Relaxed structures from a DFT study of the etch step *RuOCl2 + *Cl → RuOCl3(g) (the Ru is an adatom, and takes Cl from the terrace) on Ru(0001) with 1.0 Cl per nm² on its terrace

They can include metastable forms and reference structures, such as a clean host or a free molecule. Learned potentials proposed many of the starting structures, and made any amorphous part.

A slab (3 Cl, 1 O and 65 Ru atoms), relaxed in r2SCAN+rVV10 with the first 32 atoms held:
69
Lattice="10.788 0 0 -5.394 9.3427 0 0 0 22.5" pbc="T T F"
Ru 0 1.557 6
Ru 2.697 1.557 6
Ru 5.394 1.557 6
Ru 8.091 1.557 6
Ru -1.348 3.893 6
Ru 1.349 3.893 6
Ru 4.046 3.893 6
Ru 6.743 3.893 6
Ru -2.697 6.229 6
Ru 0 6.229 6
Ru 2.697 6.229 6
Ru 5.394 6.229 6
Ru -4.045 8.564 6
Ru -1.348 8.564 6
Ru 1.349 8.564 6
Ru 4.046 8.564 6
Ru 1.349 0.779 8.126
Ru 4.045 0.779 8.126
Ru 6.743 0.779 8.126
Ru 9.44 0.779 8.126
Ru 0 3.114 8.126
Ru 2.697 3.114 8.126
Ru 5.394 3.114 8.126
Ru 8.091 3.114 8.126
Ru -1.348 5.45 8.126
Ru 1.349 5.45 8.126
Ru 4.046 5.45 8.126
Ru 6.743 5.45 8.126
Ru -2.697 7.786 8.126
Ru 0 7.786 8.126
Ru 2.697 7.786 8.126
Ru 5.394 7.786 8.126
Ru 5.384 1.57 10.244
Ru -1.355 3.891 10.248
Ru 1.329 3.906 10.24
Ru 2.704 6.223 10.248
Ru 2.696 1.546 10.256
Ru 0.001 1.561 10.251
Ru 8.087 1.565 10.258
Ru 4.058 3.899 10.26
Ru 6.747 3.894 10.25
Ru -2.687 6.234 10.252
Ru -0.014 6.237 10.25
Ru 5.387 6.22 10.257
Ru -4.052 8.572 10.252
Ru -1.344 8.569 10.255
Ru 1.343 8.561 10.267
Ru 4.037 8.57 10.254
Ru 1.318 0.809 12.303
Ru 6.76 0.765 12.293
Ru 9.437 0.804 12.292
Ru -0.027 3.105 12.301
Ru 2.548 3.061 12.333
Ru 8.098 3.108 12.299
Ru -1.327 5.431 12.289
Ru 1.319 5.488 12.324
Ru 6.768 5.467 12.303
Ru -2.694 7.81 12.311
Ru 0.003 7.795 12.29
Ru 2.692 7.793 12.292
Ru 5.4 7.782 12.305
Ru 4.049 0.809 12.373
Ru 5.481 3.09 12.386
Ru 4.036 5.491 12.383
O 4.841 1.947 13.899
Ru 3.808 3.596 14.199
Cl -4.041 7.019 14.234
Cl 2.687 5.81 14.418
Cl 3.348 3.111 16.353

A slab (3 Cl, 1 O and 65 Ru atoms), relaxed in r2SCAN+rVV10 with the first 32 atoms held:
69
Lattice="10.788 0 0 -5.394 9.3427 0 0 0 22.5" pbc="T T F"
Ru 0 1.557 6
Ru 2.697 1.557 6
Ru 5.394 1.557 6
Ru 8.091 1.557 6
Ru -1.348 3.893 6
Ru 1.349 3.893 6
Ru 4.046 3.893 6
Ru 6.743 3.893 6
Ru -2.697 6.229 6
Ru 0 6.229 6
Ru 2.697 6.229 6
Ru 5.394 6.229 6
Ru -4.045 8.564 6
Ru -1.348 8.564 6
Ru 1.349 8.564 6
Ru 4.046 8.564 6
Ru 1.349 0.779 8.126
Ru 4.045 0.779 8.126
Ru 6.743 0.779 8.126
Ru 9.44 0.779 8.126
Ru 0 3.114 8.126
Ru 2.697 3.114 8.126
Ru 5.394 3.114 8.126
Ru 8.091 3.114 8.126
Ru -1.348 5.45 8.126
Ru 1.349 5.45 8.126
Ru 4.046 5.45 8.126
Ru 6.743 5.45 8.126
Ru -2.697 7.786 8.126
Ru 0 7.786 8.126
Ru 2.697 7.786 8.126
Ru 5.394 7.786 8.126
Ru 0 1.563 10.227
Ru 5.392 1.564 10.245
Ru -1.35 3.897 10.249
Ru 1.323 3.91 10.244
Ru 6.746 3.903 10.247
Ru -0.015 6.238 10.247
Ru -1.349 8.56 10.247
Ru 2.7 1.542 10.258
Ru 8.079 1.557 10.254
Ru 4.055 3.899 10.269
Ru -2.693 6.238 10.262
Ru 2.706 6.223 10.254
Ru 5.392 6.222 10.266
Ru -4.045 8.565 10.26
Ru 1.342 8.564 10.26
Ru 4.04 8.562 10.251
Ru 1.322 0.78 12.321
Ru 6.751 0.761 12.292
Ru 9.443 0.787 12.31
Ru -0.019 3.105 12.319
Ru 2.596 3.085 12.302
Ru 8.064 3.141 12.288
Ru -1.365 5.464 12.293
Ru 1.326 5.498 12.318
Ru 6.766 5.462 12.297
Ru -2.677 7.806 12.295
Ru -0.009 7.796 12.294
Ru 2.697 7.792 12.291
Ru 5.402 7.751 12.288
Ru 4.062 0.796 12.369
Ru 5.486 3.09 12.393
Ru 4.057 5.516 12.404
O 4.839 1.945 13.9
Cl -0.029 1.549 14.242
Ru 3.786 3.581 14.204
Cl 2.646 5.772 14.429
Cl 3.14 2.975 16.281

A slab (3 Cl, 1 O and 65 Ru atoms), relaxed in r2SCAN+rVV10 with the first 32 atoms held:
69
Lattice="10.788 0 0 -5.394 9.3427 0 0 0 22.5" pbc="T T F"
Ru 0 1.557 6
Ru 2.697 1.557 6
Ru 5.394 1.557 6
Ru 8.091 1.557 6
Ru -1.348 3.893 6
Ru 1.349 3.893 6
Ru 4.046 3.893 6
Ru 6.743 3.893 6
Ru -2.697 6.229 6
Ru 0 6.229 6
Ru 2.697 6.229 6
Ru 5.394 6.229 6
Ru -4.045 8.564 6
Ru -1.348 8.564 6
Ru 1.349 8.564 6
Ru 4.046 8.564 6
Ru 1.349 0.779 8.126
Ru 4.045 0.779 8.126
Ru 6.743 0.779 8.126
Ru 9.44 0.779 8.126
Ru 0 3.114 8.126
Ru 2.697 3.114 8.126
Ru 5.394 3.114 8.126
Ru 8.091 3.114 8.126
Ru -1.348 5.45 8.126
Ru 1.349 5.45 8.126
Ru 4.046 5.45 8.126
Ru 6.743 5.45 8.126
Ru -2.697 7.786 8.126
Ru 0 7.786 8.126
Ru 2.697 7.786 8.126
Ru 5.394 7.786 8.126
Ru 2.702 1.547 10.241
Ru 0.001 1.558 10.248
Ru 6.728 3.889 10.241
Ru 0.001 6.233 10.236
Ru 5.406 6.242 10.242
Ru 5.388 1.565 10.252
Ru 8.087 1.561 10.252
Ru -1.348 3.894 10.274
Ru 1.359 3.897 10.253
Ru 4.044 3.884 10.257
Ru -2.692 6.233 10.251
Ru 2.681 6.224 10.262
Ru -4.052 8.571 10.251
Ru -1.345 8.567 10.257
Ru 1.348 8.575 10.261
Ru 4.048 8.561 10.251
Ru 1.35 0.779 12.296
Ru 4.032 0.776 12.292
Ru 6.732 0.789 12.291
Ru 9.434 0.772 12.288
Ru -0.022 3.068 12.288
Ru 8.077 3.102 12.301
Ru -1.344 5.455 12.303
Ru 6.771 5.465 12.307
Ru 4.068 5.601 12.34
Ru -2.729 7.819 12.282
Ru 0.012 7.791 12.31
Ru 2.731 7.824 12.299
Ru 5.39 7.813 12.301
Ru 2.641 3.049 12.365
Ru 5.445 3.07 12.391
Ru 1.367 5.447 12.461
O 2.02 4.104 13.913
Ru 3.951 4.229 14.196
Cl -0.175 6.351 14.257
Cl 6.48 4.138 14.394
Cl 3.79 4.931 16.335

A slab (3 Cl, 1 O and 65 Ru atoms), relaxed in r2SCAN+rVV10 with the first 32 atoms held:
69
Lattice="10.788 0 0 -5.394 9.3427 0 0 0 22.5" pbc="T T F"
Ru 0 1.557 6
Ru 2.697 1.557 6
Ru 5.394 1.557 6
Ru 8.091 1.557 6
Ru -1.348 3.893 6
Ru 1.349 3.893 6
Ru 4.046 3.893 6
Ru 6.743 3.893 6
Ru -2.697 6.229 6
Ru 0 6.229 6
Ru 2.697 6.229 6
Ru 5.394 6.229 6
Ru -4.045 8.564 6
Ru -1.348 8.564 6
Ru 1.349 8.564 6
Ru 4.046 8.564 6
Ru 1.349 0.779 8.126
Ru 4.045 0.779 8.126
Ru 6.743 0.779 8.126
Ru 9.44 0.779 8.126
Ru 0 3.114 8.126
Ru 2.697 3.114 8.126
Ru 5.394 3.114 8.126
Ru 8.091 3.114 8.126
Ru -1.348 5.45 8.126
Ru 1.349 5.45 8.126
Ru 4.046 5.45 8.126
Ru 6.743 5.45 8.126
Ru -2.697 7.786 8.126
Ru 0 7.786 8.126
Ru 2.697 7.786 8.126
Ru 5.394 7.786 8.126
Ru 5.384 1.571 10.244
Ru -1.355 3.892 10.248
Ru 1.328 3.907 10.24
Ru 2.704 6.223 10.248
Ru 2.696 1.545 10.255
Ru 0.001 1.561 10.251
Ru 8.087 1.565 10.258
Ru 4.058 3.899 10.26
Ru 6.746 3.894 10.251
Ru -2.688 6.234 10.252
Ru -0.014 6.237 10.25
Ru 5.386 6.22 10.257
Ru -4.052 8.573 10.252
Ru -1.344 8.569 10.254
Ru 1.343 8.561 10.267
Ru 4.037 8.57 10.255
Ru 1.317 0.81 12.303
Ru 6.761 0.766 12.293
Ru 9.436 0.805 12.292
Ru -0.027 3.105 12.301
Ru 2.547 3.061 12.331
Ru 8.097 3.107 12.3
Ru -1.328 5.432 12.289
Ru 1.318 5.488 12.324
Ru 6.767 5.467 12.303
Ru -2.694 7.81 12.309
Ru 0.001 7.795 12.29
Ru 2.691 7.793 12.293
Ru 5.401 7.782 12.304
Ru 4.048 0.808 12.372
Ru 5.48 3.09 12.389
Ru 4.036 5.49 12.383
O 4.834 1.947 13.899
Ru 3.795 3.59 14.199
Cl -4.035 7.025 14.234
Cl 2.692 5.818 14.416
Cl 3.261 3.065 16.327

A molecule (3 Cl, 1 O and 1 Ru atoms, net moment 1 μB), relaxed in r2SCAN+rVV10:
5
pbc="F F F"
Ru 0.109 -0.272 -0.001
O 0.509 -1.67 -0.774
Cl -1.569 -0.271 1.428
Cl -0.756 1.183 -1.435
Cl 1.707 1.03 0.781

A slab (3 Cl, 1 O and 65 Ru atoms), relaxed in r2SCAN+rVV10 with the first 32 atoms held:
69
Lattice="10.788 0 0 -5.394 9.3427 0 0 0 22.5" pbc="T T F"
Ru 0 1.557 6
Ru 2.697 1.557 6
Ru 5.394 1.557 6
Ru 8.091 1.557 6
Ru -1.348 3.893 6
Ru 1.349 3.893 6
Ru 4.046 3.893 6
Ru 6.743 3.893 6
Ru -2.697 6.229 6
Ru 0 6.229 6
Ru 2.697 6.229 6
Ru 5.394 6.229 6
Ru -4.045 8.564 6
Ru -1.348 8.564 6
Ru 1.349 8.564 6
Ru 4.046 8.564 6
Ru 1.349 0.779 8.126
Ru 4.045 0.779 8.126
Ru 6.743 0.779 8.126
Ru 9.44 0.779 8.126
Ru 0 3.114 8.126
Ru 2.697 3.114 8.126
Ru 5.394 3.114 8.126
Ru 8.091 3.114 8.126
Ru -1.348 5.45 8.126
Ru 1.349 5.45 8.126
Ru 4.046 5.45 8.126
Ru 6.743 5.45 8.126
Ru -2.697 7.786 8.126
Ru 0 7.786 8.126
Ru 2.697 7.786 8.126
Ru 5.394 7.786 8.126
Ru 4.037 3.867 10.227
Ru 2.676 6.241 10.221
Ru 5.411 6.248 10.226
Ru -0.004 1.56 10.252
Ru 2.689 1.553 10.252
Ru 5.387 1.555 10.259
Ru 8.086 1.554 10.258
Ru -1.348 3.899 10.258
Ru 1.337 3.9 10.258
Ru 6.735 3.897 10.256
Ru -2.699 6.235 10.259
Ru -0.004 6.221 10.265
Ru -4.046 8.574 10.252
Ru -1.364 8.573 10.274
Ru 1.353 8.571 10.265
Ru 4.033 8.571 10.258
Ru 4.067 5.438 12.205
Ru 1.34 0.784 12.295
Ru 4.023 0.765 12.299
Ru 6.74 0.785 12.301
Ru 9.412 0.793 12.3
Ru -0.026 3.13 12.301
Ru 2.672 3.104 12.337
Ru 5.435 3.118 12.331
Ru 8.115 3.099 12.293
Ru 6.759 5.413 12.331
Ru -1.355 5.45 12.301
Ru -2.697 7.811 12.299
Ru -0.056 7.818 12.296
Ru 5.39 7.811 12.336
Ru 1.287 5.5 12.382
Ru 2.623 7.812 12.381
O 2.016 6.62 13.939
Ru 3.673 5.662 14.433
Cl 5.865 4.399 14.477
Cl 2.575 3.573 14.709
Cl 4.933 7.659 14.707

A slab (3 Cl, 1 O and 65 Ru atoms), relaxed in r2SCAN+rVV10 with the first 32 atoms held:
69
Lattice="10.788 0 0 -5.394 9.3427 0 0 0 22.5" pbc="T T F"
Ru 0 1.557 6
Ru 2.697 1.557 6
Ru 5.394 1.557 6
Ru 8.091 1.557 6
Ru -1.348 3.893 6
Ru 1.349 3.893 6
Ru 4.046 3.893 6
Ru 6.743 3.893 6
Ru -2.697 6.229 6
Ru 0 6.229 6
Ru 2.697 6.229 6
Ru 5.394 6.229 6
Ru -4.045 8.564 6
Ru -1.348 8.564 6
Ru 1.349 8.564 6
Ru 4.046 8.564 6
Ru 1.349 0.779 8.126
Ru 4.045 0.779 8.126
Ru 6.743 0.779 8.126
Ru 9.44 0.779 8.126
Ru 0 3.114 8.126
Ru 2.697 3.114 8.126
Ru 5.394 3.114 8.126
Ru 8.091 3.114 8.126
Ru -1.348 5.45 8.126
Ru 1.349 5.45 8.126
Ru 4.046 5.45 8.126
Ru 6.743 5.45 8.126
Ru -2.697 7.786 8.126
Ru 0 7.786 8.126
Ru 2.697 7.786 8.126
Ru 5.394 7.786 8.126
Ru 2.699 1.558 10.245
Ru 4.045 3.874 10.228
Ru 0 6.232 10.244
Ru 2.678 6.242 10.229
Ru 5.421 6.246 10.21
Ru 0.004 1.555 10.263
Ru 5.398 1.552 10.256
Ru 8.089 1.558 10.251
Ru -1.351 3.9 10.263
Ru 1.352 3.897 10.262
Ru 6.749 3.895 10.272
Ru -2.689 6.222 10.255
Ru -4.05 8.578 10.255
Ru -1.353 8.565 10.271
Ru 1.343 8.573 10.255
Ru 4.048 8.571 10.272
Ru 4.07 5.466 12.215
Ru 1.355 0.793 12.301
Ru 4.039 0.757 12.295
Ru 6.748 0.784 12.296
Ru 9.432 0.805 12.303
Ru -0.052 3.088 12.305
Ru 5.398 3.088 12.337
Ru 8.108 3.098 12.303
Ru -1.335 5.453 12.3
Ru 6.765 5.473 12.324
Ru -2.664 7.807 12.29
Ru -0.023 7.794 12.294
Ru 2.673 7.807 12.338
Ru 5.423 7.797 12.322
Ru 2.637 3.15 12.371
Ru 1.349 5.384 12.374
O 2.133 4.348 13.984
Ru 3.798 5.307 14.454
Cl 5.996 6.574 14.481
Cl 4.989 3.266 14.713
Cl 2.631 7.36 14.712

A slab (3 Cl, 1 O and 65 Ru atoms), relaxed in r2SCAN+rVV10 with the first 32 atoms held:
69
Lattice="10.788 0 0 -5.394 9.3427 0 0 0 22.5" pbc="T T F"
Ru 0 1.557 6
Ru 2.697 1.557 6
Ru 5.394 1.557 6
Ru 8.091 1.557 6
Ru -1.348 3.893 6
Ru 1.349 3.893 6
Ru 4.046 3.893 6
Ru 6.743 3.893 6
Ru -2.697 6.229 6
Ru 0 6.229 6
Ru 2.697 6.229 6
Ru 5.394 6.229 6
Ru -4.045 8.564 6
Ru -1.348 8.564 6
Ru 1.349 8.564 6
Ru 4.046 8.564 6
Ru 1.349 0.779 8.126
Ru 4.045 0.779 8.126
Ru 6.743 0.779 8.126
Ru 9.44 0.779 8.126
Ru 0 3.114 8.126
Ru 2.697 3.114 8.126
Ru 5.394 3.114 8.126
Ru 8.091 3.114 8.126
Ru -1.348 5.45 8.126
Ru 1.349 5.45 8.126
Ru 4.046 5.45 8.126
Ru 6.743 5.45 8.126
Ru -2.697 7.786 8.126
Ru 0 7.786 8.126
Ru 2.697 7.786 8.126
Ru 5.394 7.786 8.126
Ru 4.048 3.869 10.227
Ru 5.417 6.237 10.216
Ru 2.657 6.261 10.194
Ru 0.005 1.555 10.251
Ru 2.699 1.558 10.262
Ru 5.395 1.573 10.263
Ru 8.089 1.558 10.257
Ru -1.348 3.891 10.27
Ru 1.345 3.9 10.277
Ru 6.739 3.888 10.276
Ru -2.686 6.228 10.251
Ru -0.003 6.221 10.257
Ru -4.051 8.571 10.26
Ru -1.355 8.571 10.264
Ru 1.359 8.57 10.275
Ru 4.035 8.566 10.287
Ru 4.053 5.456 12.177
Ru 4.052 0.73 12.304
Ru 6.751 0.745 12.3
Ru 1.342 0.757 12.297
Ru 9.433 0.791 12.312
Ru -0.032 3.124 12.308
Ru 8.12 3.101 12.303
Ru -1.301 5.456 12.302
Ru 6.746 5.477 12.31
Ru -2.664 7.807 12.29
Ru -0.037 7.81 12.298
Ru 5.407 7.768 12.327
Ru 2.668 3.076 12.361
Ru 5.417 3.131 12.417
Ru 1.288 5.439 12.364
Ru 2.693 7.805 12.363
O 2.784 6.041 13.661
Ru 4.154 4.575 14.412
Cl 5.875 6.278 14.504
Cl 2.39 3.06 14.741
Cl 5.718 2.866 14.801
